Relaxed structures from a DFT study of these cases:
- an O vacancy with added NH near the interface of amorphous HfO2 on amorphous In2O3
- an O vacancy near the interface of amorphous HfO2 on amorphous In2O3

They can include metastable forms and reference structures, such as a clean host or a free molecule. Learned potentials proposed many of the starting structures, and made any amorphous part.

A periodic cell (HHf40In52NO157, charge +4), relaxed in r2SCAN:
251
Lattice="11 0 0 0 11 0 0 0 26.2338" pbc="T T T"
O 10.909 9.506 0.02
Hf 5.407 5.497 0.174
Hf 7.744 8.212 0.244
O 9.531 7.207 0.308
O 5.845 9.508 0.256
O 1.102 0.849 0.545
O 10.927 4.596 0.479
In 9.818 0.226 0.614
O 3.796 6.527 0.586
O 7.724 0.892 0.737
In 1.723 5.745 0.732
O 2.715 3.717 0.971
O 2.806 9.707 1.127
In 0.778 2.885 1.338
In 5.731 0.378 1.381
In 4.348 8.35 1.441
O 3.796 1.314 1.586
O 8.675 9.425 1.708
O 9.933 1.98 1.848
O 6.564 7.467 1.839
In 10.675 8.412 1.932
In 7.955 2.83 1.971
O 5.554 4.69 1.981
O 1.435 7.348 2.173
In 2.151 0.181 2.446
O 6.108 2.078 2.636
In 4.208 3.119 2.664
O 1.056 4.845 2.901
O 8.24 4.647 3.086
O 0.201 10.259 3.119
O 5.6 10.194 3.247
O 1.39 1.992 3.265
In 7.394 9.046 3.323
In 6.499 5.931 3.355
O 4.223 7.531 3.421
In 10.148 5.371 3.531
O 9.868 7.472 3.704
In 2.365 6.495 3.818
In 10.335 1.398 3.862
O 8.292 1.891 4.035
O 3.523 4.512 4.177
In 6.374 0.925 4.514
O 2.684 10.584 4.509
O 4.366 1.973 4.647
In 1.588 3.625 4.627
O 7.021 7.488 4.647
O 10.438 3.449 4.713
In 4.219 9.082 4.844
O 7.842 10.301 4.966
In 0.808 9.627 5.067
In 8.285 3.597 5.298
O 6.397 4.91 5.282
O 2.231 8.082 5.346
O 1.334 5.598 5.597
In 8.937 7.556 5.637
O 10.711 0.499 5.709
O 9.201 5.512 5.655
In 4.787 3.677 5.803
In 3.209 0.889 6.116
O 6.757 2.368 6.181
O 5.107 10.7 6.222
O 1.872 2.611 6.459
O 10.351 8.909 6.495
O 4.611 7.918 6.65
In 8.982 10.594 6.632
In 6.083 6.385 6.759
In 10.768 4.973 6.929
In 2.645 6.733 7.018
O 7.549 7.87 7.221
O 4.268 5.207 7.263
O 9.759 3.117 7.437
In 0.342 1.588 7.501
O 4.245 2.328 7.501
O 1.882 10.916 7.59
In 6.024 1.289 7.771
In 5.745 9.307 7.836
O 7.43 10.733 8.115
O 1.535 5.026 8.181
O 10.057 6.457 8.298
O 10.13 0.099 8.419
In 2.903 3.575 8.464
O 7.347 5.153 8.535
In 0.31 9.236 8.547
O 1.68 7.693 8.604
In 8.233 7.133 9.094
O 4.709 10.924 9.052
In 8.73 3.52 9.208
O 5.989 7.76 9.249
O 1.458 2.177 9.38
O 6.64 2.399 9.504
In 2.634 0.338 9.563
In 0.628 6.075 9.714
In 5.964 4.425 9.846
O 9.482 8.827 9.757
In 8.682 10.88 9.992
O 4.046 4.063 10.194
O 10.255 4.48 10.211
O 1.29 9.995 10.396
O 9.222 1.93 10.651
In 5.494 1.005 10.762
O 3.191 7.333 10.818
O 6.764 10.366 10.996
In 0.304 2.887 11.087
In 5.996 8.408 11.187
N 4.26 6.929 11.279
O 7.794 7.252 11.318
O 3.535 1.103 11.353
O 7.294 4.435 11.497
O 1.605 4.713 11.484
O 0.44 7.188 11.47
In 9.619 8.293 11.852
In 1.787 8.773 11.943
In 3.568 4.924 12.091
O 9.047 10.35 12.078
In 8.315 2.821 12.423
O 6.541 1.518 12.55
O 0.858 1.599 12.741
O 10.183 3.769 12.922
In 0.223 5.552 12.934
H 5.929 2.104 13.046
In 7.721 5.86 12.987
In 2.93 2.073 13.125
O 4.566 3.406 13.173
O 5.865 8.868 13.198
O 0.189 9.048 13.342
In 7.242 10.425 13.295
O 9.494 6.841 13.445
O 3.148 8.883 13.463
In 10.356 10.943 13.559
O 9.203 1.643 13.988
O 3.893 5.938 14.007
O 1.652 3.876 14.154
O 7.277 3.691 14.253
O 6.377 6.238 14.51
O 3.693 0.866 14.579
Hf 0.132 2.661 14.624
Hf 4.663 8.003 14.706
O 8.857 9.443 14.654
O 0.725 6.367 14.783
In 2.298 10.295 14.83
Hf 5.363 4.314 14.905
O 6.929 0.408 15.132
O 0.588 0.54 15.145
Hf 10.454 8.019 15.204
Hf 2.403 5.486 15.534
Hf 7.984 2.248 15.667
O 9.709 3.644 15.69
O 1.251 8.754 15.737
O 6.303 8.498 15.795
O 3.6 3.846 15.918
O 3.944 9.66 16.04
Hf 4.949 0.58 16.229
O 5.931 2.602 16.235
O 9.145 6.513 16.211
O 3.427 7.125 16.243
Hf 8.114 10.074 16.53
O 9.202 0.831 16.557
O 0.93 2.461 16.585
Hf 7.157 6.875 16.551
O 5.769 5.323 16.724
O 10.037 9.255 16.908
Hf 9.399 4.747 17.335
Hf 0.163 0.776 17.429
O 1.775 5.05 17.373
Hf 2.355 8.465 17.42
O 8.077 3.212 17.53
O 6.299 10.729 17.481
O 3.671 1.143 17.602
Hf 2.594 3.106 17.679
O 7.802 8.358 17.79
O 1.556 10.355 17.86
Hf 6.291 3.975 18.077
O 0.715 7.459 18.122
O 7.676 5.616 18.292
O 4.437 3.418 18.544
O 10.642 4.457 18.787
O 8.531 10.358 18.794
O 1.529 1.65 18.932
Hf 10.009 8.603 18.894
O 10.117 1.55 19.028
O 3.224 9.016 19.208
Hf 6.599 9.656 19.151
Hf 2.956 0.114 19.403
Hf 1.241 5.819 19.401
O 5.85 7.822 19.418
O 2.159 3.875 19.629
O 3.174 6.289 19.553
O 9.06 7.212 19.92
O 4.997 10.716 19.896
Hf 0.26 2.918 20.146
O 6.138 4.474 20.11
Hf 7.15 6.407 20.296
O 10.545 9.916 20.28
Hf 8.966 0.588 20.421
Hf 4.115 3.627 20.527
O 7.224 1.782 20.567
O 0.503 7.437 20.636
Hf 4.051 7.641 20.579
O 3.678 1.67 20.784
O 7.226 10.213 21.046
O 0.325 4.906 21.177
O 1.971 10.701 21.205
O 9.602 2.473 21.33
O 8.468 5.112 21.291
Hf 5.658 0.751 21.549
O 5.499 6.656 21.609
Hf 7.49 3.461 21.827
Hf 0.88 9.077 21.786
O 3.232 4.716 21.945
Hf 9.912 6.522 21.868
O 1.108 2.442 21.981
O 7.832 7.566 22.015
O 5.4 2.827 22.139
O 2.786 7.992 22.1
O 9.336 0.111 22.364
O 10.032 8.514 22.665
O 4.278 10.878 22.709
Hf 2.505 1.039 22.814
Hf 8.07 9.547 22.896
Hf 1.339 4.425 23.024
O 6.512 4.754 23.206
Hf 10.257 1.75 23.284
O 0.587 6.413 23.251
O 6.795 0.298 23.476
O 8.248 2.746 23.497
Hf 6.614 6.755 23.483
Hf 4.469 4.375 23.57
O 6.208 8.789 23.675
O 0.837 0.54 23.791
O 3.006 2.807 23.784
O 9.108 6.283 23.924
O 1.185 8.981 23.867
O 10.791 3.62 24.025
Hf 2.661 7.278 24.092
O 4.683 6.358 24.173
O 2.552 5.212 24.447
Hf 5.055 10.279 24.531
Hf 10.482 7.859 24.724
O 3.163 0.419 24.84
O 8.613 9.04 24.82
O 3.555 8.896 24.95
O 9.369 1.08 25.002
Hf 7.443 1.753 25.08
In 9.412 4.707 25.302
O 4.978 3.818 25.463
O 5.501 1.112 25.555
O 6.902 6.57 25.571
O 1.274 7.305 25.636
Hf 1.808 10.099 25.564
In 3.537 2.231 25.856
O 7.873 3.55 26.145

A periodic cell (HHf40In52NO157, charge +3, net moment 1 μB), relaxed in r2SCAN:
251
Lattice="11 0 0 0 11 0 0 0 26.2338" pbc="T T T"
O 10.895 9.503 0.017
Hf 7.729 8.158 0.22
Hf 5.539 5.508 0.283
O 9.532 7.179 0.294
O 5.841 9.49 0.264
O 10.953 4.592 0.455
O 3.855 6.473 0.531
In 9.833 0.235 0.631
O 1.074 0.845 0.565
In 1.783 5.706 0.611
O 7.73 0.882 0.749
O 2.711 3.694 0.989
O 2.791 9.695 1.123
In 5.72 0.361 1.382
In 0.766 2.9 1.38
In 4.309 8.308 1.399
O 3.781 1.293 1.59
O 6.474 7.234 1.639
O 8.663 9.362 1.684
O 9.915 1.994 1.879
In 10.724 8.353 1.893
In 7.929 2.845 2.002
O 5.559 4.627 2.06
O 1.508 7.284 2.095
In 2.129 0.168 2.448
O 6.092 2.042 2.64
In 4.185 3.091 2.683
O 1.025 4.792 2.909
O 8.204 4.668 3.127
O 0.191 10.219 3.085
O 5.596 10.184 3.244
O 1.375 1.971 3.289
In 7.454 9.184 3.324
In 6.408 5.981 3.405
O 4.269 7.486 3.398
In 10.137 5.355 3.547
O 10.028 7.467 3.734
In 2.36 6.454 3.787
In 10.308 1.423 3.898
O 8.263 1.929 4.052
O 3.504 4.519 4.183
In 6.335 0.957 4.538
O 7.125 7.573 4.498
O 2.675 10.566 4.51
In 1.573 3.614 4.646
O 4.337 1.997 4.653
O 10.421 3.443 4.764
In 4.221 9.057 4.823
In 0.787 9.583 5.032
O 7.839 10.394 4.978
In 8.236 3.645 5.296
O 2.241 8.054 5.288
O 6.351 5.021 5.353
O 9.196 5.513 5.649
O 1.316 5.589 5.597
In 8.946 7.547 5.607
O 10.716 0.484 5.707
In 4.766 3.714 5.817
In 3.19 0.881 6.123
O 6.706 2.435 6.18
O 5.099 10.717 6.194
O 1.853 2.594 6.463
O 10.344 8.908 6.483
O 4.607 7.921 6.642
In 8.989 10.588 6.648
In 10.748 4.946 6.929
In 6.039 6.367 6.98
In 2.613 6.733 7.002
O 7.561 7.875 7.154
O 4.207 5.206 7.313
In 0.327 1.597 7.516
O 4.225 2.343 7.484
O 9.725 3.111 7.473
O 1.874 10.916 7.613
In 6.017 1.343 7.79
In 5.738 9.351 7.808
O 7.42 10.776 8.1
O 1.502 4.995 8.183
O 10.003 6.397 8.303
O 10.118 0.114 8.426
In 2.901 3.577 8.498
O 1.596 7.682 8.532
O 7.269 5.181 8.578
In 0.329 9.283 8.553
O 4.702 10.963 9.03
In 8.235 7.189 9.075
In 8.709 3.55 9.248
O 6.06 7.818 9.183
O 1.452 2.166 9.392
O 6.639 2.412 9.533
In 2.625 0.33 9.597
In 0.613 6.081 9.693
O 9.491 8.849 9.739
In 5.934 4.429 9.942
In 8.656 10.883 9.996
O 4.031 3.96 10.238
O 10.254 4.48 10.239
O 1.301 9.966 10.418
O 9.217 1.926 10.665
O 3.259 7.387 10.746
In 5.49 0.977 10.775
O 6.74 10.317 10.99
In 0.305 2.89 11.094
In 5.947 8.331 11.181
O 7.816 7.264 11.305
O 3.538 1.062 11.386
N 4.336 6.876 11.36
O 7.344 4.431 11.504
O 1.613 4.688 11.515
O 0.411 7.153 11.453
In 9.648 8.303 11.839
In 1.893 8.636 11.876
In 3.576 5.005 12.09
O 9.044 10.351 12.073
In 8.323 2.803 12.448
O 6.55 1.494 12.551
O 0.864 1.599 12.738
O 10.184 3.76 12.944
In 0.221 5.543 12.933
In 7.737 5.889 12.968
In 2.938 2.112 13.12
H 5.946 2.07 13.063
O 4.566 3.438 13.163
O 5.884 8.84 13.213
O 0.233 9.043 13.303
In 7.249 10.39 13.293
O 9.509 6.852 13.448
O 3.166 8.847 13.488
In 10.415 10.95 13.493
O 9.214 1.615 13.997
O 3.931 5.902 14.112
O 1.654 3.86 14.18
O 7.264 3.652 14.259
O 6.421 6.221 14.514
O 3.695 0.88 14.571
Hf 0.133 2.648 14.634
Hf 4.661 7.968 14.693
O 8.862 9.423 14.654
O 0.748 6.372 14.773
In 2.305 10.291 14.774
Hf 5.356 4.31 14.904
O 6.926 0.395 15.13
O 0.593 0.536 15.137
Hf 10.464 8.026 15.184
Hf 2.408 5.478 15.55
Hf 7.976 2.235 15.671
O 9.706 3.633 15.694
O 1.245 8.78 15.724
O 6.279 8.481 15.819
O 3.599 3.827 15.943
O 3.919 9.672 16.052
Hf 4.938 0.565 16.225
O 9.162 6.511 16.215
O 5.929 2.59 16.258
O 3.409 7.132 16.27
Hf 7.164 6.871 16.543
Hf 8.123 10.069 16.521
O 9.198 0.828 16.569
O 0.925 2.453 16.599
O 5.767 5.325 16.725
O 10.05 9.275 16.906
Hf 9.402 4.742 17.331
Hf 0.153 0.771 17.43
O 1.771 5.038 17.39
Hf 2.353 8.492 17.394
O 8.076 3.211 17.532
O 6.302 10.727 17.48
O 3.672 1.139 17.614
Hf 2.596 3.101 17.69
O 7.831 8.36 17.785
O 1.538 10.367 17.884
Hf 6.284 3.967 18.067
O 0.719 7.46 18.105
O 7.678 5.612 18.285
O 4.434 3.416 18.563
O 10.638 4.457 18.793
O 8.533 10.365 18.802
O 1.528 1.657 18.947
Hf 10.017 8.604 18.88
O 10.116 1.557 19.037
Hf 6.607 9.665 19.146
O 3.226 9.03 19.191
Hf 2.955 0.125 19.404
Hf 1.243 5.822 19.387
O 5.86 7.829 19.382
O 2.16 3.879 19.648
O 3.177 6.281 19.555
O 9.07 7.21 19.914
O 4.998 10.714 19.908
O 6.149 4.466 20.108
Hf 0.261 2.924 20.151
Hf 7.163 6.405 20.265
O 10.544 9.922 20.276
Hf 8.97 0.592 20.429
Hf 4.12 3.644 20.545
Hf 4.053 7.66 20.538
O 7.229 1.79 20.584
O 0.505 7.446 20.611
O 3.688 1.682 20.789
O 7.229 10.224 21.051
O 0.32 4.911 21.181
O 1.967 10.724 21.213
O 9.607 2.477 21.344
O 8.467 5.119 21.29
O 5.499 6.657 21.542
Hf 5.658 0.762 21.551
Hf 7.484 3.474 21.838
Hf 0.882 9.086 21.763
Hf 9.926 6.522 21.853
O 1.115 2.453 21.991
O 3.231 4.722 21.976
O 7.827 7.574 22.008
O 2.798 8.037 22.062
O 5.401 2.832 22.155
O 9.345 0.117 22.376
O 10.035 8.517 22.648
O 4.279 10.904 22.726
Hf 2.504 1.054 22.825
Hf 8.074 9.551 22.892
Hf 1.349 4.436 23.026
O 6.491 4.774 23.194
O 0.67 6.452 23.199
Hf 10.259 1.766 23.293
Hf 6.531 6.791 23.415
O 6.804 0.316 23.497
O 8.247 2.774 23.521
Hf 4.469 4.39 23.613
O 6.189 8.823 23.648
O 0.841 0.571 23.819
O 3.015 2.817 23.805
O 1.181 9.017 23.842
O 9.225 6.272 23.906
O 10.795 3.636 24.02
O 4.613 6.414 24.038
Hf 2.648 7.294 24.041
O 2.525 5.218 24.501
Hf 5.048 10.294 24.538
Hf 10.487 7.864 24.701
O 8.603 9.014 24.807
O 3.163 0.431 24.862
O 3.543 8.908 24.937
O 9.375 1.098 25.018
Hf 7.45 1.758 25.093
In 9.413 4.716 25.308
O 6.933 6.547 25.444
O 4.993 3.871 25.507
O 5.503 1.127 25.571
O 1.278 7.34 25.615
Hf 1.798 10.104 25.555
In 3.555 2.248 25.869
O 7.858 3.578 26.176

A periodic cell (HHf40In52NO157, charge +4), relaxed in r2SCAN:
251
Lattice="11 0 0 0 11 0 0 0 26.2338" pbc="T T T"
Hf 7.711 8.101 0.213
Hf 5.742 5.353 0.313
O 9.529 7.143 0.26
O 5.789 9.405 0.317
O 10.956 4.554 0.42
In 1.839 5.61 0.433
O 3.988 6.281 0.46
In 9.77 0.217 0.648
O 1.002 0.821 0.579
O 7.669 0.901 0.749
O 2.679 3.626 0.987
O 2.694 9.664 1.109
In 4.127 8.191 1.183
In 5.668 0.285 1.406
In 0.707 2.873 1.404
O 3.733 1.231 1.602
O 6.628 7.005 1.568
O 8.643 9.364 1.644
In 10.77 8.273 1.827
O 9.851 1.968 1.939
In 7.859 2.83 2.032
O 1.573 7.155 1.966
O 5.605 4.497 2.107
In 2.073 0.126 2.461
O 6.054 1.943 2.674
In 4.168 3.022 2.679
O 0.948 4.672 2.922
O 0.208 10.095 3.061
O 8.179 4.645 3.174
O 4.298 7.389 3.246
O 1.292 1.896 3.319
In 7.474 9.237 3.302
O 5.573 10.168 3.344
In 6.269 6.017 3.407
In 10.113 5.322 3.567
In 2.355 6.332 3.677
O 10.066 7.429 3.692
In 10.235 1.435 3.981
O 8.205 1.951 4.109
O 3.471 4.463 4.135
O 7.107 7.606 4.425
O 2.686 10.5 4.548
In 6.31 0.939 4.589
In 1.564 3.532 4.644
O 4.296 1.96 4.696
In 4.201 8.95 4.692
O 10.384 3.418 4.928
In 0.77 9.494 5.002
O 7.864 10.399 4.985
O 2.242 7.948 5.149
In 8.1 3.737 5.246
O 6.262 5.061 5.335
O 1.269 5.532 5.538
In 8.897 7.543 5.521
O 10.709 0.417 5.732
O 9.169 5.526 5.691
In 4.718 3.675 5.818
In 3.178 0.828 6.17
O 6.635 2.508 6.195
O 5.143 10.826 6.37
O 1.86 2.533 6.452
O 4.594 7.912 6.548
O 10.347 8.811 6.479
In 8.997 10.496 6.679
In 10.751 4.774 6.839
In 2.561 6.667 6.882
In 5.953 6.312 7.06
O 7.538 7.907 7.101
O 4.098 5.155 7.201
In 0.338 1.553 7.554
O 4.187 2.221 7.664
O 9.85 3.083 7.745
O 1.87 10.863 7.661
In 6.079 1.346 7.792
In 5.748 9.3 7.751
O 7.421 10.735 8.12
O 1.479 4.965 8.151
O 1.562 7.657 8.422
O 10.113 0.026 8.46
O 7.163 5.187 8.487
O 9.79 5.934 8.527
In 2.965 3.638 8.581
In 0.394 9.323 8.57
In 8.137 7.193 8.99
O 5.993 7.694 9.122
O 1.541 2.133 9.354
In 9.064 3.997 9.458
O 4.558 10.316 9.463
In 2.677 0.297 9.636
In 0.611 6.165 9.582
O 6.468 2.135 9.653
O 9.562 8.607 9.738
In 6.088 4.18 9.963
In 8.638 10.915 10.014
O 4.146 4.563 10.075
O 1.322 9.936 10.448
O 10.718 4.555 10.649
O 9.413 1.938 10.655
In 5.231 8.606 10.824
O 6.79 10.104 10.914
In 5.498 0.821 10.984
In 0.452 2.667 11.066
O 7.761 4.305 11.14
O 3.582 7.399 11.245
O 3.534 1.299 11.324
O 7.753 7.321 11.371
O 0.65 7.065 11.455
O 2.051 4.217 11.845
In 9.824 8.244 11.829
In 2.007 8.634 11.907
In 3.764 5.449 11.963
N 6.729 7.009 12.045
O 9.147 10.271 11.979
In 8.251 2.646 12.356
O 6.752 1.221 12.552
In 0.474 5.389 12.79
O 0.863 1.653 12.853
O 5.846 8.614 12.948
In 3.004 2.515 13.027
O 4.699 3.811 13.002
H 6.951 6.802 13.049
O 10.039 3.925 13.183
In 7.269 10.26 13.173
O 0.293 9.081 13.265
O 9.645 6.896 13.424
O 3.254 9.255 13.434
In 10.387 10.97 13.484
O 9.24 1.639 14.018
O 4.033 6.146 14.086
O 7.315 3.526 14.215
In 8.707 5.213 14.212
O 1.566 3.948 14.352
O 3.668 1.174 14.537
O 6.799 6.005 14.589
O 8.87 9.456 14.571
Hf 0.101 2.669 14.691
O 0.858 6.456 14.663
Hf 4.495 8.177 14.697
In 2.295 10.581 14.743
Hf 5.433 4.341 14.817
O 6.916 0.338 15.12
Hf 10.573 8.075 15.087
O 0.509 0.576 15.204
Hf 2.469 5.546 15.537
O 6.238 8.465 15.635
O 1.303 8.926 15.633
Hf 7.92 2.133 15.659
O 9.604 3.708 15.722
O 3.636 3.894 15.866
O 3.902 9.824 15.983
O 9.102 6.388 16.14
Hf 4.925 0.669 16.163
O 5.905 2.629 16.202
O 3.403 7.26 16.267
Hf 7.065 6.878 16.516
Hf 8.106 10.046 16.46
O 9.168 0.81 16.59
O 0.832 2.521 16.65
O 5.67 5.377 16.726
O 10.021 9.203 16.843
Hf 9.305 4.716 17.447
O 1.804 5.091 17.359
Hf 2.279 8.572 17.363
O 6.276 10.758 17.443
Hf 0.105 0.814 17.457
O 3.621 1.171 17.568
O 7.996 3.179 17.553
Hf 2.57 3.14 17.654
O 7.765 8.382 17.694
O 1.454 10.399 17.918
Hf 6.211 3.996 18.038
O 0.708 7.48 18.042
O 7.622 5.63 18.275
O 4.397 3.401 18.547
O 10.642 4.481 18.801
O 8.537 10.35 18.788
O 1.509 1.699 18.945
Hf 10.005 8.631 18.86
O 10.072 1.603 19.052
O 3.221 9.091 19.121
Hf 6.59 9.702 19.104
O 5.845 7.864 19.322
Hf 2.939 0.175 19.386
Hf 1.243 5.852 19.353
O 3.161 6.322 19.536
O 2.144 3.915 19.617
O 9.017 7.254 19.869
O 4.982 10.739 19.899
O 6.101 4.484 20.084
Hf 0.246 2.946 20.162
Hf 7.119 6.431 20.253
O 10.521 9.956 20.266
Hf 8.944 0.601 20.438
Hf 4.097 3.661 20.535
O 0.456 7.477 20.54
Hf 4.031 7.731 20.474
O 7.21 1.806 20.599
O 3.67 1.699 20.782
O 7.211 10.243 21.038
O 0.3 4.927 21.167
O 8.448 5.128 21.233
O 1.94 10.754 21.192
O 9.584 2.489 21.366
Hf 5.636 0.78 21.546
O 5.455 6.709 21.469
Hf 0.851 9.11 21.725
Hf 7.46 3.498 21.837
Hf 9.901 6.532 21.82
O 1.101 2.472 21.984
O 3.193 4.715 21.965
O 7.796 7.565 22.004
O 2.768 8.101 21.995
O 5.375 2.847 22.151
O 9.313 0.129 22.39
O 10.008 8.522 22.614
O 4.252 10.919 22.727
Hf 2.467 1.063 22.819
Hf 8.053 9.554 22.883
Hf 1.319 4.44 22.999
O 6.44 4.822 23.136
O 0.704 6.494 23.119
Hf 10.215 1.787 23.315
Hf 6.415 6.841 23.366
O 6.776 0.35 23.517
O 8.198 2.828 23.552
Hf 4.436 4.393 23.604
O 6.143 8.867 23.613
O 0.8 0.602 23.829
O 2.99 2.816 23.8
O 1.157 9.053 23.805
O 9.296 6.253 23.877
O 4.506 6.447 23.887
O 10.768 3.655 24.003
Hf 2.599 7.316 23.958
O 2.483 5.218 24.499
Hf 5 10.3 24.529
Hf 10.465 7.865 24.663
O 8.571 8.987 24.781
O 3.119 0.421 24.853
O 9.319 1.147 25.049
O 3.511 8.883 24.967
Hf 7.382 1.772 25.095
In 9.388 4.727 25.315
O 6.905 6.55 25.342
O 5.012 3.809 25.461
Hf 1.727 10.119 25.538
O 5.455 1.076 25.604
O 1.264 7.342 25.569
In 3.533 2.226 25.863
O 7.739 3.687 26.223
O 10.843 9.488 26.224

A periodic cell (HHf40In52NO157, charge +2), relaxed in r2SCAN:
251
Lattice="11 0 0 0 11 0 0 0 26.2338" pbc="T T T"
Hf 7.706 8.134 0.21
Hf 5.638 5.444 0.303
O 9.514 7.166 0.275
O 5.801 9.467 0.279
O 10.937 4.58 0.412
In 1.805 5.657 0.494
O 3.916 6.385 0.49
O 1.009 0.842 0.57
In 9.787 0.233 0.661
O 7.682 0.899 0.755
O 2.672 3.668 0.98
O 2.738 9.689 1.11
In 4.228 8.261 1.299
In 5.675 0.343 1.401
In 0.704 2.899 1.387
O 3.735 1.28 1.597
O 6.502 7.134 1.576
O 8.649 9.376 1.639
In 10.747 8.313 1.849
O 9.846 2.001 1.93
In 7.866 2.88 2.036
O 1.544 7.216 2
O 5.593 4.576 2.089
In 2.074 0.158 2.449
O 6.065 2.002 2.665
In 4.181 3.072 2.673
O 0.957 4.728 2.885
O 0.182 10.148 3.041
O 8.162 4.707 3.16
O 1.284 1.941 3.282
O 4.294 7.468 3.332
In 7.468 9.281 3.297
O 5.575 10.197 3.259
In 6.268 6.06 3.428
In 10.11 5.346 3.555
In 2.356 6.425 3.71
O 10.069 7.45 3.7
In 10.229 1.493 3.978
O 8.201 2.034 4.112
O 3.494 4.535 4.114
O 7.145 7.639 4.406
O 2.64 10.579 4.506
In 6.299 0.979 4.609
In 1.597 3.579 4.592
O 4.296 2.03 4.654
In 4.212 9.073 4.771
O 10.409 3.481 4.884
O 7.885 10.476 4.933
In 0.75 9.575 5.003
O 2.224 8.047 5.175
In 8.083 3.778 5.287
O 6.282 5.113 5.374
O 1.322 5.59 5.51
In 8.914 7.565 5.532
O 10.674 0.465 5.718
O 9.19 5.546 5.687
In 4.732 3.729 5.822
In 3.18 0.886 6.137
O 5.068 10.725 6.14
O 6.639 2.487 6.236
O 1.803 2.537 6.372
O 10.333 8.872 6.472
O 4.562 7.947 6.583
In 8.958 10.553 6.676
In 10.824 4.799 6.784
In 2.603 6.752 6.884
O 7.544 7.971 7.076
O 4.106 5.221 7.206
In 5.927 6.376 7.153
In 0.339 1.581 7.544
O 4.169 2.366 7.512
O 1.848 10.898 7.627
O 9.866 3.133 7.71
In 5.68 9.41 7.805
In 6.012 1.46 7.949
O 1.534 5 8.113
O 7.39 10.816 8.079
O 9.879 6.058 8.409
O 1.592 7.718 8.43
O 10.088 0.076 8.454
O 7.197 5.203 8.524
In 0.408 9.385 8.549
In 3.049 3.723 8.625
In 8.162 7.267 8.931
O 5.916 7.734 9.047
O 4.668 10.921 9.014
O 1.587 2.189 9.326
In 9.061 4.227 9.292
In 0.664 6.186 9.547
In 2.699 0.364 9.602
O 9.595 8.697 9.713
O 6.361 2.284 9.786
In 8.618 10.696 10.05
O 4.205 4.607 10.106
In 6.211 4.407 10.254
O 1.384 9.967 10.43
O 10.751 4.521 10.521
O 6.661 9.961 10.718
In 5.514 0.739 10.959
In 0.457 2.67 11.046
O 8.025 6.779 10.991
O 9.724 1.335 11.114
O 8.049 3.978 11.072
In 5.558 8.187 11.104
O 3.607 7.384 11.331
O 3.546 1.184 11.38
O 0.619 7.04 11.429
N 6.686 6.372 11.471
O 2.04 4.176 11.84
In 9.668 8.043 11.786
In 1.977 8.614 11.896
In 3.721 5.417 11.992
O 8.907 9.972 12.111
In 8.282 2.43 12.35
H 6.821 6.245 12.477
O 6.766 1.036 12.551
O 0.961 1.657 12.836
In 0.485 5.346 12.788
In 10.46 0.073 13.028
In 3.038 2.452 13.034
O 4.691 3.785 13.014
O 10.092 3.832 13.139
O 5.737 8.761 13.177
O 0.178 9.079 13.212
O 9.679 6.786 13.421
In 7.232 10.16 13.398
O 3.082 9.177 13.519
O 9.246 1.534 14.03
O 7.288 3.47 14.143
In 8.698 5.117 14.126
O 4.065 6.103 14.13
O 1.561 3.909 14.376
O 3.649 1.142 14.587
O 6.859 5.962 14.606
O 0.926 6.48 14.567
Hf 0.105 2.588 14.689
Hf 4.459 8.173 14.712
Hf 5.432 4.353 14.825
O 8.75 9.191 14.829
In 2.218 10.56 14.784
Hf 10.546 8.054 15.006
O 0.418 0.506 15.1
O 6.914 0.337 15.208
Hf 2.449 5.518 15.54
Hf 7.908 2.149 15.646
O 9.6 3.688 15.68
O 1.217 8.879 15.681
O 6.1 8.397 15.831
O 3.639 3.89 15.893
O 3.842 9.82 16.019
O 9.21 6.394 16.136
Hf 4.905 0.641 16.183
O 5.902 2.638 16.209
O 3.334 7.221 16.302
Hf 7.127 6.886 16.481
O 9.129 0.901 16.638
O 0.839 2.414 16.636
Hf 8.149 10.1 16.578
O 5.69 5.404 16.724
O 10.157 9.606 17.07
Hf 0.062 0.682 17.442
Hf 9.333 4.721 17.407
O 1.732 5.052 17.352
Hf 2.259 8.548 17.372
O 7.993 3.213 17.525
O 6.23 10.698 17.482
O 3.674 1.201 17.622
Hf 2.545 3.104 17.649
O 7.95 8.357 17.717
O 1.607 10.439 17.857
Hf 6.207 4.016 18.02
O 0.654 7.482 18.08
O 7.649 5.636 18.265
O 4.374 3.463 18.543
O 10.614 4.447 18.818
Hf 9.977 8.627 18.876
O 8.433 10.388 18.869
O 1.505 1.667 18.965
O 10.085 1.539 19.071
O 3.202 9.047 19.166
Hf 6.539 9.692 19.151
O 5.854 7.829 19.32
Hf 2.936 0.159 19.383
Hf 1.21 5.829 19.36
O 2.119 3.893 19.621
O 3.141 6.273 19.551
O 9.034 7.206 19.917
O 4.961 10.734 19.931
O 6.114 4.478 20.084
Hf 0.243 2.912 20.15
Hf 7.135 6.412 20.243
O 10.515 9.938 20.269
Hf 8.918 0.613 20.459
Hf 4.083 3.67 20.525
Hf 4.019 7.68 20.485
O 7.193 1.809 20.614
O 0.476 7.456 20.582
O 3.668 1.711 20.792
O 7.157 10.245 21.093
O 0.295 4.921 21.177
O 1.94 10.745 21.207
O 8.436 5.127 21.281
O 9.573 2.492 21.366
O 5.467 6.686 21.49
Hf 5.62 0.787 21.567
Hf 0.856 9.099 21.733
Hf 9.901 6.529 21.833
Hf 7.45 3.496 21.851
O 1.088 2.464 21.994
O 3.19 4.725 21.97
O 7.79 7.585 22.01
O 2.778 8.07 22.016
O 5.366 2.861 22.166
O 9.308 0.126 22.4
O 10.009 8.524 22.628
O 4.246 10.924 22.741
Hf 2.463 1.062 22.823
Hf 8.041 9.556 22.893
Hf 1.317 4.445 23.008
O 6.449 4.808 23.178
O 0.682 6.483 23.156
Hf 10.22 1.784 23.313
Hf 6.444 6.829 23.376
O 6.772 0.346 23.539
O 8.205 2.813 23.552
Hf 4.435 4.395 23.606
O 6.147 8.854 23.647
O 0.802 0.595 23.831
O 2.982 2.824 23.803
O 1.159 9.045 23.811
O 9.259 6.27 23.891
O 4.532 6.441 23.937
O 10.763 3.655 24.006
Hf 2.609 7.313 23.988
O 2.483 5.225 24.507
Hf 5.01 10.309 24.55
Hf 10.464 7.873 24.675
O 8.574 9.007 24.795
O 3.121 0.435 24.866
O 3.51 8.904 24.942
O 9.338 1.141 25.052
Hf 7.401 1.773 25.111
In 9.372 4.726 25.302
O 6.912 6.552 25.376
O 4.978 3.859 25.487
Hf 1.748 10.11 25.544
O 5.456 1.124 25.599
O 1.259 7.358 25.585
In 3.521 2.248 25.867
O 7.771 3.65 26.209
O 10.856 9.502 26.226
